Relaxed structures from a DFT study of these cases:
- bis(tert-butylimido)bis(dimethylamido)molybdenum adsorbed on a full inhibitor layer of butylphosphonic acid (bound by BuPO3H2 → PC4H10O3* + ½ H2; 5.4 per nm²) on bare W(110)
- the reaction [C4H10O3P]H* + Mo(NtBu)2(NMe2)2 → [C4H10O3P]Mo(NtBu)2(NMe2)* + HNMe2 (Mo(NtBu)2(NMe2)2 = bis(tert-butylimido)bis(dimethylamido)molybdenum) at a full inhibitor layer of butylphosphonic acid (bound by BuPO3H2 → PC4H10O3* + ½ H2; 5.4 per nm²) on bare W(110)
- the reaction Mo(NtBu)2(NMe2)2 → Mo(NtBu)(NMe2)2* + NtBu* (Mo(NtBu)2(NMe2)2 = bis(tert-butylimido)bis(dimethylamido)molybdenum) at a full inhibitor layer of butylphosphonic acid (bound by BuPO3H2 → PC4H10O3* + ½ H2; 5.4 per nm²) on bare W(110)
- the reaction Mo(NtBu)2(NMe2)2 → Mo(NtBu)2(NMe2)* + NMe2* (Mo(NtBu)2(NMe2)2 = bis(tert-butylimido)bis(dimethylamido)molybdenum) at a full inhibitor layer of butylphosphonic acid (bound by BuPO3H2 → PC4H10O3* + ½ H2; 5.4 per nm²) on bare W(110)
- bis(tert-butylimido)bis(dimethylamido)molybdenum adsorbed on a full inhibitor layer of butylphosphonic acid (bound by BuPO3H2 → PC4H10O3* + ½ H2; 5.4 per nm²), less one molecule per cell, on bare W(110)
- the reaction [C4H10O3P]H* + Mo(NtBu)2(NMe2)2 → [C4H10O3P]Mo(NtBu)2(NMe2)* + HNMe2 (Mo(NtBu)2(NMe2)2 = bis(tert-butylimido)bis(dimethylamido)molybdenum) at a full inhibitor layer of butylphosphonic acid (bound by BuPO3H2 → PC4H10O3* + ½ H2; 5.4 per nm²), less one molecule per cell, on bare W(110)
- the reaction Mo(NtBu)2(NMe2)2 → Mo(NtBu)2(NMe2)* + NMe2* (Mo(NtBu)2(NMe2)2 = bis(tert-butylimido)bis(dimethylamido)molybdenum) at a full inhibitor layer of butylphosphonic acid (bound by BuPO3H2 → PC4H10O3* + ½ H2; 5.4 per nm²), less one molecule per cell, on bare W(110)
- the reaction Mo(NtBu)2(NMe2)2 → Mo(NtBu)(NMe2)2* + NtBu* (Mo(NtBu)2(NMe2)2 = bis(tert-butylimido)bis(dimethylamido)molybdenum) at a full inhibitor layer of butylphosphonic acid (bound by BuPO3H2 → PC4H10O3* + ½ H2; 5.4 per nm²), less one molecule per cell, on bare W(110)

They can include metastable forms and reference structures, such as a clean host or a free molecule. Learned potentials proposed many of the starting structures, and made any amorphous part.

A slab (C38H93MoN3O21P7W84), relaxed in r2SCAN+rVV10 with the first 42 atoms held:
247
Lattice="12.9382 0 0 -5.9863 11.47 0 0 0 35" pbc="T T F"
W 3.862 0.273 6
W 11.586 0.819 6
W 6.373 1.365 6
W 1.159 1.912 6
W 8.883 2.458 6
W 3.669 3.004 6
W -1.545 3.55 6
W 6.179 4.096 6
W 0.965 4.643 6
W 8.69 5.189 6
W 3.476 5.735 6
W -1.738 6.281 6
W 5.986 6.827 6
W 0.772 7.374 6
W 8.497 7.92 6
W 3.283 8.466 6
W -1.931 9.012 6
W 5.793 9.558 6
W 0.579 10.104 6
W -4.635 10.651 6
W 3.09 11.197 6
W 0 0 8.235
W 7.724 0.546 8.235
W 2.51 1.092 8.235
W 10.235 1.639 8.235
W 5.021 2.185 8.235
W -0.193 2.731 8.235
W 7.531 3.277 8.235
W 2.317 3.823 8.235
W 10.042 4.37 8.235
W 4.828 4.916 8.235
W -0.386 5.462 8.235
W 7.338 6.008 8.235
W 2.124 6.554 8.235
W -3.09 7.101 8.235
W 4.635 7.647 8.235
W -0.579 8.193 8.235
W 7.145 8.739 8.235
W 1.931 9.285 8.235
W -3.283 9.832 8.235
W 4.441 10.378 8.235
W -0.772 10.924 8.235
W -1.538 3.542 10.444
W -1.933 9.018 10.448
W 3.855 0.286 10.478
W 11.578 0.815 10.459
W 6.374 1.37 10.476
W 1.148 1.907 10.458
W 8.904 2.475 10.47
W 3.665 3.01 10.478
W 6.19 4.097 10.499
W 0.982 4.656 10.462
W 8.69 5.177 10.5
W 3.489 5.747 10.47
W -1.731 6.277 10.457
W 5.986 6.812 10.485
W 0.789 7.396 10.47
W 8.484 7.905 10.459
W 3.283 8.459 10.474
W 5.788 9.55 10.485
W 0.565 10.097 10.456
W -4.647 10.662 10.466
W 3.075 11.187 10.454
W 7.733 0.542 12.573
W 10.255 1.643 12.591
W -0.192 2.746 12.603
W 2.304 3.833 12.587
W -0.383 5.444 12.556
W -3.053 7.12 12.63
W -3.312 9.818 12.565
W 4.446 10.37 12.644
W 0.001 0.06 12.68
W 2.511 1.103 12.743
W 5.01 2.19 12.697
W 7.565 3.241 12.738
W 10.075 4.354 12.734
W 4.829 4.913 12.735
W 7.398 5.986 12.727
W 2.069 6.553 12.696
W 4.605 7.61 12.68
W -0.574 8.185 12.68
W 7.111 8.72 12.676
W 1.948 9.32 12.686
W -0.782 10.936 12.655
O 2.701 0.734 14.837
O 5.016 2.269 14.759
O 7.432 3.116 14.845
O 5.078 5.081 14.823
O 7.722 5.928 14.837
O -3.04 7.199 14.779
O 4.486 7.537 14.847
O -0.432 8.195 14.793
O 7.016 8.892 14.845
O 1.91 9.248 14.78
O -3.288 9.721 14.784
O -1.029 10.892 14.823
O 6.863 11.459 14.797
O 9.98 4.665 14.86
O 1.615 6.722 14.926
O 4.739 10.084 14.917
H -3.068 8.751 15.007
H 4.41 9.145 15.052
P 9.18 5.931 15.295
P 1.01 8.128 15.302
P 6.316 10.153 15.319
P -2.479 11.004 15.29
H 6.169 0.208 15.478
H 9.108 0.529 15.512
H 10.752 1.171 15.476
P 6.322 2.346 15.538
H -1.882 3.991 15.651
P 4.711 6.269 15.69
O 6.817 0.876 15.841
H 1.826 3.361 15.86
H 0.649 5.667 15.865
H 2.621 6.187 15.903
C 9.862 1.046 16.099
O -1.193 3.408 16.15
H 0.929 1.947 16.304
H 9.48 2.044 16.309
O 3.404 5.946 16.505
H 6.521 7.442 16.595
C 1.317 2.886 16.712
O 0.237 5.429 16.74
C 5.9 6.636 16.993
C 5.937 3.07 17.143
H 4.879 3.341 17.099
P -0.083 3.936 17.073
H 6.568 5.786 17.104
C 9.33 5.973 17.089
C 1.03 8.266 17.101
C 6.292 10.256 17.108
C -2.562 10.894 17.071
H 6.476 4.012 17.194
H -3.569 8.994 17.197
H -0.057 10.109 17.174
H 1.662 10.331 17.226
H 2.551 0.017 17.336
H 12.235 0.938 17.32
H -2.606 6.377 17.277
C 10.183 0.274 17.39
H 3.189 2.189 17.418
H 9.911 3.928 17.428
H 1.977 7.836 17.442
H -1.839 8.874 17.435
H 7.331 10.132 17.435
H 3.72 10.759 17.361
H 8.62 6.714 17.464
H 0.235 7.627 17.491
H 5.737 9.393 17.484
H -1.692 11.408 17.49
H 8.207 4.189 17.585
C 0.857 9.698 17.603
C 11.675 0.075 17.687
C -2.713 9.494 17.663
C 9.176 4.636 17.81
C 2.291 2.633 17.858
H 9.732 0.797 18.241
H 4.506 7.783 18.195
H 2.606 3.578 18.316
C 5.258 6.995 18.331
H 5.63 1.312 18.356
H 7.275 1.882 18.357
C 6.234 2.226 18.376
H 1.395 0.773 18.48
O -0.49 3.961 18.545
H 4.708 6.126 18.702
H 11.837 0.036 18.768
C 1.752 1.703 18.936
H 6.909 8.221 18.975
C 0.793 9.777 19.13
H 1.166 6.141 19.195
C -2.942 9.576 19.167
C 9.359 4.75 19.316
H 0.864 2.124 19.406
C 6.272 7.427 19.38
H -3.925 7.661 19.362
H -3.833 10.189 19.35
H 0.372 10.745 19.423
H -2.69 5.349 19.529
H 2.895 6.069 19.471
H 2.647 8.691 19.481
H 0.099 9.012 19.503
H 3.688 0.97 19.552
H 10.387 2.867 19.618
H 4.924 3.381 19.615
H 6.938 6.584 19.593
H -2.108 10.113 19.633
H 2.81 10.443 19.552
C 5.95 2.998 19.66
H 6.599 3.881 19.696
H -2.211 7.615 19.749
H 8.642 2.751 19.761
H 8.521 5.296 19.762
C -3.116 8.223 19.824
C 2.151 9.609 19.802
C 2.793 1.409 19.997
C 9.497 3.39 19.982
C 1.923 6.001 19.974
H 3.091 2.329 20.498
H 5.006 8.796 20.487
Mo -0.124 4.225 20.592
N 1.774 4.712 20.623
H 1.834 6.829 20.693
C 5.618 7.908 20.668
H 2.429 0.713 20.756
H 5.448 1.315 20.935
C 6.135 2.164 20.921
H -3.359 8.335 20.882
H 2.058 9.567 20.891
H 11.457 0.47 20.955
H 7.15 1.765 20.987
H 0.265 0.198 21.065
H 9.575 3.487 21.067
H 4.964 7.139 21.089
H 3.738 4.573 21.348
H 6.364 8.164 21.424
N -0.841 5.583 21.45
C 12.299 0.39 21.645
N -0.221 2.77 21.553
C 2.703 4.553 21.718
H -1.313 8.22 21.686
H 5.951 2.754 21.822
H -3.294 6.438 21.967
H 2.531 3.609 22.23
H 6.135 11.011 22.31
C -0.504 1.685 22.458
H 10.289 2 22.516
H 2.602 5.371 22.45
H 0.23 7.84 22.453
C -0.854 7.75 22.553
C -1.241 6.268 22.659
H 1.595 1.382 22.92
C -2.753 6.1 22.85
H 9.946 5.047 23.013
C 11.124 1.933 23.214
C 0.661 1.573 23.449
H -1.165 8.289 23.451
H 0.577 5.788 23.739
H -3.097 6.673 23.715
H 11.171 2.857 23.79
H 10.931 1.106 23.902
H -0.712 4.597 23.938
C -0.501 5.663 23.858
H 0.765 2.498 24.018
H 0.482 0.751 24.147
H -0.81 6.156 24.783
